Relaxed point defects in SrAcAsMgO6 (P42/mmc)

Each is one defect in a periodic cell, named by the atoms that it adds and removes. Nearby atoms may have rearranged, and its site needn't be the most stable one. Unless it was free, the lattice is the bulk crystal's, which may come from another functional.

One O vacancy (Ac8As8Mg8O47Sr8), relaxed in r2SCAN:
79
Lattice="-11.0133 0 0 0 -11.0133 0 5.5067 5.5067 7.8119" pbc="T T T"
O -4.31 -9.626 0
O -1.449 -9.574 0
O -6.974 -9.459 0
As -10.928 -8.379 0
As -5.513 -8.256 0
O -9.563 -6.952 0
O -4.107 -7.046 0
O -1.2 -7.018 0
O -6.735 -6.902 0
Mg -8.224 -5.488 0
Mg -2.712 -5.541 0
O -4.19 -4.087 0
O -1.297 -4.053 0
O -9.674 -3.993 0
O -6.833 -4.013 0
As -5.49 -2.768 0
As -11.012 -2.736 0
O -4.157 -1.512 0
O -1.326 -1.481 0
O -9.717 -1.393 0
O -6.782 -1.449 0
Mg -8.168 -0.066 0
Mg -2.785 -0.022 0
O -5.519 -8.263 1.838
O -5.495 -2.763 1.831
O 0.005 -2.741 1.845
Ac -2.697 -8.279 1.936
Sr 0.02 -5.555 1.923
Sr -5.483 -5.516 1.944
Ac -2.739 -2.774 1.947
O -0.003 -8.268 1.955
Ac -8.269 -8.207 1.979
Ac -8.271 -2.755 1.96
Sr -5.496 0.012 1.974
Sr -0.047 -0.014 2.014
O -8.348 0.077 2.023
O -8.263 -5.493 2.068
O -2.699 -5.547 2.063
O -2.75 -0.009 2.07
O -4.019 -4.177 3.841
O -7 -1.315 3.81
O -6.988 -6.843 3.896
O -4.057 -6.8 3.913
O 1.454 -6.799 3.916
As -2.758 -5.499 3.914
As 2.748 -5.499 3.906
O -6.961 -4.21 3.892
O -1.455 -4.204 3.922
O 1.483 -4.167 3.913
Mg -5.504 -2.754 3.868
Mg 0.008 -2.762 3.918
O -4.053 -1.292 3.896
O -1.481 -1.336 3.916
O 1.45 -1.293 3.899
As -2.759 0.007 3.906
As 2.749 0.008 3.898
O -6.962 1.303 3.89
O -4.024 1.339 3.899
O -1.455 1.296 3.92
Mg -5.498 2.745 3.894
Mg 0.003 2.753 3.944
O -1.493 -6.822 4.002
O 1.487 1.33 3.971
O 2.757 -5.516 5.742
O -2.756 0.014 5.744
O 2.807 -0.041 5.749
Sr -5.554 -5.521 5.797
Sr 0.01 -5.495 5.838
O -2.842 -5.43 5.789
Ac -2.762 -2.7 5.832
O -5.51 -2.762 5.857
Ac 2.81 -2.772 5.876
Sr -5.486 -0.049 5.889
Sr 0.024 -0.01 5.868
Ac 2.767 2.733 5.865
Ac -2.765 2.752 5.852
O -0.012 -2.756 5.974
O 0.012 2.743 5.981
O -5.501 2.766 5.967
